Relaxed structures from a DFT study of B at the coincidence interface of Rh(111) with N-terminated WC-type TaN(0001)

They can include metastable forms and reference structures, such as a clean host or a free molecule. Learned potentials proposed many of the starting structures, and made any amorphous part.

A slab (N52Rh95Ta39), relaxed in r2SCAN with the first 42 atoms held:
186
Lattice="10.7495 0 0 -5.3747 9.3093 0 0 0 33.78" pbc="T T F"
Ta 4.553 0.23 13.391
Ta 7.437 0.96 13.391
Ta -0.397 1.681 13.361
Ta 2.486 2.393 13.37
Ta 5.364 3.092 13.391
Ta 8.27 3.801 13.37
Ta 0.41 4.53 13.402
Ta 3.281 5.256 13.361
Ta 6.184 5.95 13.358
Ta -1.655 6.654 13.361
Ta 1.222 7.397 13.37
Ta 4.126 8.129 13.358
Ta -3.707 8.822 13.358
N 9.144 0.483 14.499
N 1.273 1.152 14.492
N 4.922 4.809 14.499
N -2.947 5.472 14.492
N 2.904 6.967 14.492
N 5.784 7.633 14.461
N -2.088 8.299 14.499
N 4.104 1.91 14.599
N 7.043 2.641 14.599
N -0.821 3.291 14.589
N 2.099 4.084 14.589
N -0.048 6.216 14.589
N 0.832 9.04 14.599
Rh 7.085 0.59 16.331
Rh 4.409 0.719 16.331
Rh 3.083 2.948 16.259
Rh 5.859 2.972 16.331
Rh 8.453 3.007 16.259
Rh 0.443 7.636 16.259
Rh 9.723 0.604 16.385
Rh 1.655 0.696 16.383
Rh 0.285 2.982 16.377
Rh 1.813 5.197 16.377
Rh 4.529 5.25 16.385
Rh -0.869 5.412 16.377
Rh 7.216 5.369 16.383
Rh 3.108 7.526 16.383
Rh 5.784 7.633 16.429
Rh -2.273 7.738 16.385
N 9.089 0.481 6.506
N 1.234 1.196 6.505
N 4.129 1.912 6.511
N 7.023 2.63 6.511
N -0.832 3.346 6.51
N 2.061 4.061 6.51
N 4.956 4.776 6.506
N -2.9 5.493 6.504
N -0.005 6.209 6.51
N 2.889 6.925 6.505
N 5.783 7.641 6.499
N -2.072 8.358 6.506
N 0.822 9.073 6.511
Ta 4.545 0.235 7.522
Ta 7.437 0.954 7.522
Ta -0.419 1.67 7.516
Ta 2.474 2.383 7.52
Ta 5.368 3.099 7.522
Ta 8.264 3.819 7.52
Ta 0.408 4.532 7.525
Ta 3.301 5.247 7.517
Ta 6.196 5.964 7.511
Ta -1.657 6.68 7.516
Ta 1.237 7.396 7.52
Ta 4.13 8.114 7.511
Ta -3.725 8.829 7.511
N 9.09 0.477 9.094
N 1.241 1.191 9.093
N 4.134 1.903 9.101
N 7.023 2.618 9.101
N -0.828 3.338 9.1
N 2.061 4.054 9.1
N 4.954 4.764 9.094
N -2.897 5.48 9.093
N -0.003 6.197 9.1
N 2.886 6.918 9.093
N 5.785 7.632 9.087
N -2.065 8.348 9.094
N 0.822 9.067 9.101
Ta 4.546 0.234 10.485
Ta 7.437 0.95 10.485
Ta -0.413 1.668 10.476
Ta 2.48 2.384 10.48
Ta 5.371 3.097 10.485
Ta 8.266 3.811 10.48
Ta 0.41 4.53 10.49
Ta 3.3 5.248 10.476
Ta 6.196 5.959 10.468
Ta -1.657 6.674 10.476
Ta 1.233 7.396 10.48
Ta 4.129 8.114 10.468
Ta -3.721 8.827 10.468
N 9.091 0.48 11.883
N 1.255 1.194 11.875
N 4.136 1.909 11.909
N 7.026 2.614 11.909
N -0.822 3.335 11.898
N 2.061 4.061 11.898
N 4.952 4.764 11.883
N -2.902 5.467 11.876
N -0.01 6.194 11.899
N 2.876 6.93 11.876
N 5.785 7.633 11.864
N -2.064 8.347 11.883
N 0.817 9.068 11.909
Rh 1.728 2.212 18.541
Rh 4.438 2.219 18.526
Rh 7.141 2.2 18.539
Rh -2.257 4.549 18.543
Rh 1.76 6.832 18.54
Rh -0.926 6.884 18.549
Rh 0.401 9.177 18.527
Rh -0.959 2.198 18.552
Rh 0.411 4.531 18.562
Rh 3.115 4.513 18.551
Rh 5.816 4.528 18.558
Rh 4.453 6.842 18.569
Rh -3.614 6.876 18.569
Rh -4.983 9.183 18.569
Rh -2.291 9.214 18.555
Rh 3.079 9.16 18.557
Rh 0.408 1.43 20.738
Rh 3.098 1.427 20.736
Rh 5.78 1.425 20.74
Rh 8.471 1.432 20.74
Rh 1.751 3.749 20.732
Rh 4.44 3.747 20.73
Rh -0.937 3.76 20.732
Rh 7.127 3.757 20.746
Rh -2.271 6.089 20.738
Rh 0.417 6.084 20.732
Rh 3.099 6.077 20.739
Rh 5.788 6.08 20.749
Rh -0.927 8.412 20.73
Rh 1.754 8.413 20.736
Rh 4.439 8.411 20.749
Rh -3.617 8.415 20.755
Rh 7.128 0.647 22.949
Rh 1.754 0.65 22.948
Rh 4.441 0.655 22.934
Rh 9.816 0.654 22.934
Rh 0.413 2.979 22.946
Rh 3.099 2.981 22.939
Rh 5.785 2.982 22.949
Rh -0.932 5.307 22.945
Rh 1.753 5.307 22.945
Rh 4.444 5.311 22.939
Rh 7.134 5.305 22.936
Rh -2.281 7.636 22.946
Rh 0.406 7.634 22.939
Rh 3.1 7.633 22.941
Rh 5.791 7.638 22.949
Rh 8.479 2.98 22.95
Rh -0.932 2.196 25.113
Rh 1.756 2.192 25.121
Rh 4.44 2.198 25.112
Rh 7.128 2.202 25.119
Rh -2.283 4.535 25.113
Rh 0.41 4.532 25.117
Rh 3.099 4.532 25.115
Rh 5.79 4.536 25.111
Rh -0.947 6.867 25.12
Rh 1.752 6.86 25.115
Rh 4.453 6.866 25.119
Rh 0.4 9.189 25.112
Rh 3.103 9.188 25.112
Rh -3.62 6.891 25.165
Rh -4.936 9.172 25.164
Rh -2.304 9.171 25.166
Rh 5.771 6.058 27.25
Rh -0.899 8.408 27.25
Rh 4.414 8.41 27.249
Rh 5.784 1.426 27.268
Rh 8.479 1.428 27.267
Rh 0.399 1.457 27.251
Rh 3.114 1.459 27.251
Rh -0.931 3.757 27.271
Rh 1.755 3.756 27.274
Rh 4.444 3.756 27.269
Rh 7.132 3.761 27.268
Rh -2.258 6.056 27.251
Rh 0.414 6.083 27.274
Rh 3.102 6.085 27.272
Rh 1.757 8.41 27.27

A slab (BN52Rh96Ta39), relaxed in r2SCAN with the first 42 atoms held:
188
Lattice="10.7495 0 0 -5.3747 9.3093 0 0 0 33.78" pbc="T T F"
Ta 4.554 0.231 13.391
Ta 7.436 0.96 13.391
Ta -0.397 1.681 13.361
Ta 2.486 2.393 13.37
Ta 5.363 3.092 13.391
Ta 8.27 3.801 13.37
Ta 0.41 4.53 13.402
Ta 3.281 5.257 13.361
Ta 6.184 5.95 13.358
Ta -1.655 6.654 13.361
Ta 1.222 7.397 13.37
Ta 4.126 8.129 13.358
Ta -3.707 8.822 13.358
N 9.144 0.483 14.499
N 1.273 1.152 14.492
N 4.922 4.809 14.499
N -2.947 5.472 14.492
N 2.904 6.967 14.492
N 5.784 7.633 14.461
N -2.088 8.299 14.499
N 4.104 1.91 14.599
N 7.043 2.641 14.599
N -0.821 3.291 14.59
N 2.099 4.084 14.59
N -0.048 6.216 14.59
N 0.832 9.04 14.599
Rh 7.085 0.591 16.331
Rh 4.41 0.719 16.331
Rh 3.083 2.949 16.259
Rh 5.859 2.972 16.331
Rh 8.452 3.007 16.259
Rh 0.443 7.636 16.259
Rh 9.723 0.604 16.385
Rh 1.655 0.696 16.383
Rh 0.285 2.982 16.377
Rh 1.813 5.197 16.377
Rh 4.528 5.25 16.385
Rh -0.869 5.412 16.377
Rh 7.215 5.369 16.383
Rh 3.107 7.526 16.383
Rh 5.784 7.633 16.429
Rh -2.273 7.738 16.385
N 9.09 0.481 6.506
N 1.235 1.196 6.505
N 4.129 1.912 6.512
N 7.023 2.629 6.512
N -0.832 3.346 6.51
N 2.061 4.061 6.51
N 4.956 4.776 6.506
N -2.9 5.493 6.505
N -0.005 6.209 6.51
N 2.889 6.926 6.505
N 5.783 7.641 6.499
N -2.072 8.358 6.506
N 0.822 9.074 6.512
Ta 4.544 0.235 7.522
Ta 7.437 0.954 7.522
Ta -0.419 1.67 7.516
Ta 2.474 2.383 7.52
Ta 5.368 3.099 7.522
Ta 8.264 3.819 7.52
Ta 0.408 4.532 7.526
Ta 3.301 5.247 7.517
Ta 6.196 5.965 7.511
Ta -1.657 6.68 7.517
Ta 1.237 7.396 7.52
Ta 4.129 8.114 7.511
Ta -3.725 8.829 7.511
N 9.09 0.477 9.094
N 1.241 1.191 9.093
N 4.134 1.903 9.101
N 7.023 2.618 9.101
N -0.828 3.338 9.1
N 2.061 4.053 9.1
N 4.954 4.764 9.094
N -2.897 5.48 9.093
N -0.003 6.197 9.1
N 2.886 6.918 9.093
N 5.785 7.633 9.087
N -2.065 8.348 9.094
N 0.822 9.067 9.101
Ta 4.545 0.234 10.485
Ta 7.437 0.95 10.485
Ta -0.413 1.668 10.476
Ta 2.48 2.384 10.48
Ta 5.371 3.097 10.485
Ta 8.266 3.811 10.48
Ta 0.41 4.53 10.49
Ta 3.3 5.248 10.476
Ta 6.196 5.959 10.468
Ta -1.657 6.674 10.476
Ta 1.233 7.396 10.48
Ta 4.129 8.114 10.468
Ta -3.721 8.827 10.468
N 9.09 0.48 11.883
N 1.254 1.195 11.875
N 4.136 1.909 11.909
N 7.026 2.614 11.909
N -0.822 3.335 11.899
N 2.061 4.061 11.898
N 4.952 4.764 11.883
N -2.901 5.467 11.876
N -0.01 6.194 11.899
N 2.876 6.93 11.875
N 5.785 7.633 11.864
N -2.064 8.347 11.883
N 0.817 9.068 11.909
Rh 1.729 2.216 18.546
Rh 4.439 2.221 18.528
Rh 7.143 2.201 18.528
Rh -2.256 4.551 18.543
Rh 1.76 6.836 18.544
Rh 0.4 9.179 18.528
Rh -0.958 2.2 18.553
Rh 0.414 4.532 18.568
Rh 3.113 4.514 18.556
Rh 5.815 4.53 18.557
Rh 4.451 6.845 18.571
Rh -3.614 6.878 18.57
Rh -0.925 6.885 18.551
Rh -4.984 9.187 18.571
Rh -2.29 9.218 18.557
Rh 3.08 9.163 18.558
Rh 0.402 1.431 20.742
Rh 3.105 1.428 20.74
Rh 5.789 1.431 20.736
Rh 8.465 1.438 20.737
Rh -0.942 3.765 20.735
Rh 1.752 3.755 20.742
Rh 4.447 3.751 20.733
Rh 7.127 3.758 20.739
Rh -2.272 6.091 20.74
Rh 0.415 6.094 20.735
Rh 3.102 6.088 20.742
Rh -0.925 8.418 20.732
Rh 1.754 8.421 20.743
Rh 5.79 6.083 20.752
Rh -3.616 8.419 20.751
Rh 4.437 8.416 20.752
Rh 1.756 0.663 22.946
Rh 4.443 0.663 22.948
Rh 9.819 0.662 22.949
Rh 0.421 2.993 22.931
Rh 3.094 2.994 22.926
Rh 5.788 2.986 22.948
Rh 8.478 2.985 22.949
Rh -0.93 5.313 22.949
Rh 1.754 5.306 22.931
Rh 4.443 5.316 22.945
Rh 7.134 5.312 22.947
Rh -2.274 7.641 22.945
Rh 0.411 7.64 22.949
Rh 5.787 7.643 22.949
Rh 7.13 0.658 22.956
Rh 3.096 7.639 22.95
Rh -0.927 2.215 25.11
Rh 1.757 2.217 25.122
Rh 4.441 2.217 25.11
Rh 7.131 2.204 25.141
Rh -2.277 4.531 25.128
Rh 0.413 4.539 25.123
Rh 3.098 4.54 25.121
Rh 5.787 4.532 25.125
Rh -3.618 6.866 25.117
Rh -0.928 6.872 25.127
Rh 1.753 6.863 25.11
Rh 4.437 6.872 25.127
Rh -4.968 9.199 25.127
Rh -2.268 9.199 25.126
Rh 0.416 9.199 25.142
Rh 3.091 9.199 25.14
Rh 0.42 1.438 27.276
Rh 3.098 1.441 27.274
Rh -0.925 3.771 27.277
Rh 1.758 3.766 27.274
Rh 4.442 3.768 27.274
Rh 7.135 3.803 27.287
Rh -2.271 6.093 27.274
Rh 0.415 6.087 27.276
Rh 3.105 6.089 27.277
Rh 5.791 6.093 27.272
Rh -3.616 8.419 27.272
Rh -0.958 8.402 27.285
Rh 4.479 8.401 27.285
Rh 5.724 1.477 27.383
Rh 8.546 1.477 27.38
Rh 1.759 8.342 27.384
B 7.136 0.663 28.475

A slab (N52Rh96Ta39), relaxed in r2SCAN with the first 42 atoms held:
187
Lattice="10.7495 0 0 -5.3747 9.3093 0 0 0 33.78" pbc="T T F"
Ta 4.554 0.231 13.391
Ta 7.436 0.96 13.391
Ta -0.397 1.681 13.361
Ta 2.486 2.393 13.37
Ta 5.363 3.092 13.391
Ta 8.27 3.801 13.37
Ta 0.41 4.53 13.402
Ta 3.281 5.257 13.361
Ta 6.184 5.95 13.358
Ta -1.655 6.654 13.361
Ta 1.222 7.397 13.37
Ta 4.126 8.129 13.358
Ta -3.707 8.822 13.358
N 9.144 0.483 14.499
N 1.273 1.152 14.492
N 4.922 4.809 14.499
N -2.947 5.472 14.492
N 2.904 6.967 14.492
N 5.784 7.633 14.461
N -2.088 8.299 14.499
N 4.104 1.91 14.599
N 7.043 2.641 14.599
N -0.821 3.291 14.59
N 2.099 4.084 14.59
N -0.048 6.216 14.59
N 0.832 9.04 14.599
Rh 7.085 0.591 16.331
Rh 4.41 0.719 16.331
Rh 3.083 2.949 16.259
Rh 5.859 2.972 16.331
Rh 8.452 3.007 16.259
Rh 0.443 7.636 16.259
Rh 9.723 0.604 16.385
Rh 1.655 0.696 16.383
Rh 0.285 2.982 16.377
Rh 1.813 5.197 16.377
Rh 4.528 5.25 16.385
Rh -0.869 5.412 16.377
Rh 7.215 5.369 16.383
Rh 3.107 7.526 16.383
Rh 5.784 7.633 16.429
Rh -2.273 7.738 16.385
N 9.09 0.481 6.506
N 1.235 1.196 6.505
N 4.129 1.913 6.512
N 7.023 2.63 6.512
N -0.832 3.346 6.51
N 2.062 4.061 6.51
N 4.956 4.777 6.506
N -2.899 5.494 6.505
N -0.005 6.209 6.51
N 2.889 6.926 6.505
N 5.783 7.642 6.499
N -2.072 8.358 6.506
N 0.822 9.074 6.512
Ta 4.545 0.235 7.522
Ta 7.437 0.954 7.522
Ta -0.419 1.671 7.516
Ta 2.473 2.383 7.52
Ta 5.368 3.099 7.522
Ta 8.264 3.819 7.52
Ta 0.408 4.532 7.526
Ta 3.301 5.247 7.517
Ta 6.196 5.965 7.511
Ta -1.656 6.68 7.517
Ta 1.238 7.396 7.52
Ta 4.13 8.114 7.511
Ta -3.726 8.829 7.511
N 9.09 0.477 9.094
N 1.241 1.191 9.093
N 4.134 1.903 9.101
N 7.023 2.618 9.101
N -0.828 3.338 9.1
N 2.061 4.053 9.1
N 4.954 4.764 9.094
N -2.897 5.479 9.093
N -0.003 6.197 9.1
N 2.886 6.918 9.093
N 5.785 7.633 9.087
N -2.065 8.348 9.094
N 0.822 9.067 9.101
Ta 4.545 0.234 10.485
Ta 7.437 0.95 10.485
Ta -0.413 1.668 10.476
Ta 2.48 2.384 10.48
Ta 5.371 3.097 10.485
Ta 8.265 3.811 10.48
Ta 0.41 4.53 10.49
Ta 3.3 5.248 10.476
Ta 6.196 5.959 10.468
Ta -1.658 6.674 10.476
Ta 1.233 7.396 10.48
Ta 4.129 8.114 10.468
Ta -3.721 8.827 10.468
N 9.09 0.48 11.883
N 1.254 1.194 11.875
N 4.136 1.909 11.909
N 7.026 2.614 11.909
N -0.822 3.335 11.899
N 2.061 4.061 11.899
N 4.952 4.764 11.883
N -2.901 5.467 11.876
N -0.01 6.194 11.899
N 2.876 6.93 11.876
N 5.784 7.633 11.864
N -2.064 8.347 11.883
N 0.817 9.068 11.909
Rh 1.729 2.211 18.543
Rh 4.439 2.218 18.527
Rh 7.143 2.2 18.527
Rh -2.257 4.549 18.544
Rh 1.76 6.833 18.543
Rh 0.4 9.176 18.527
Rh -0.958 2.198 18.552
Rh 0.411 4.531 18.564
Rh 3.116 4.513 18.553
Rh 5.817 4.529 18.558
Rh 4.453 6.843 18.571
Rh -3.614 6.876 18.572
Rh -0.926 6.883 18.553
Rh -4.983 9.183 18.571
Rh -2.29 9.214 18.558
Rh 3.08 9.16 18.558
Rh 0.406 1.432 20.742
Rh 3.101 1.428 20.74
Rh 5.786 1.428 20.732
Rh 8.467 1.435 20.733
Rh 1.752 3.75 20.735
Rh 4.44 3.747 20.733
Rh -0.937 3.761 20.735
Rh 7.127 3.753 20.74
Rh -2.271 6.086 20.742
Rh 0.418 6.084 20.735
Rh 3.099 6.077 20.742
Rh -0.924 8.414 20.734
Rh 1.754 8.414 20.74
Rh 5.789 6.078 20.753
Rh -3.616 8.415 20.753
Rh 4.437 8.412 20.753
Rh 1.755 0.657 22.947
Rh 4.442 0.655 22.943
Rh 7.129 0.652 22.944
Rh 9.819 0.654 22.945
Rh 3.101 2.984 22.945
Rh 5.789 2.981 22.944
Rh 8.477 2.979 22.945
Rh 4.443 5.309 22.945
Rh 7.134 5.307 22.947
Rh -2.275 7.634 22.945
Rh 0.409 7.634 22.945
Rh 3.097 7.634 22.946
Rh 5.787 7.636 22.949
Rh 0.414 2.983 22.951
Rh -0.93 5.306 22.951
Rh 1.754 5.308 22.951
Rh -0.933 2.205 25.126
Rh 1.757 2.207 25.127
Rh 4.443 2.206 25.125
Rh 7.129 2.204 25.125
Rh -2.277 4.53 25.126
Rh 0.411 4.533 25.128
Rh 3.099 4.533 25.126
Rh 5.786 4.531 25.124
Rh -3.619 6.859 25.125
Rh -0.934 6.861 25.126
Rh 1.752 6.862 25.126
Rh 4.44 6.86 25.125
Rh -4.963 9.189 25.125
Rh -2.275 9.188 25.124
Rh 0.409 9.188 25.125
Rh 3.097 9.188 25.124
Rh 0.414 1.43 27.279
Rh 3.101 1.431 27.278
Rh 5.79 1.43 27.278
Rh 8.477 1.43 27.277
Rh -0.929 3.758 27.28
Rh 1.757 3.757 27.28
Rh 4.445 3.757 27.277
Rh 7.134 3.758 27.278
Rh -2.273 6.085 27.279
Rh 0.416 6.084 27.28
Rh 3.103 6.085 27.278
Rh 5.79 6.085 27.277
Rh -3.617 8.411 27.277
Rh -0.928 8.411 27.278
Rh 1.759 8.411 27.278
Rh 4.447 8.411 27.277
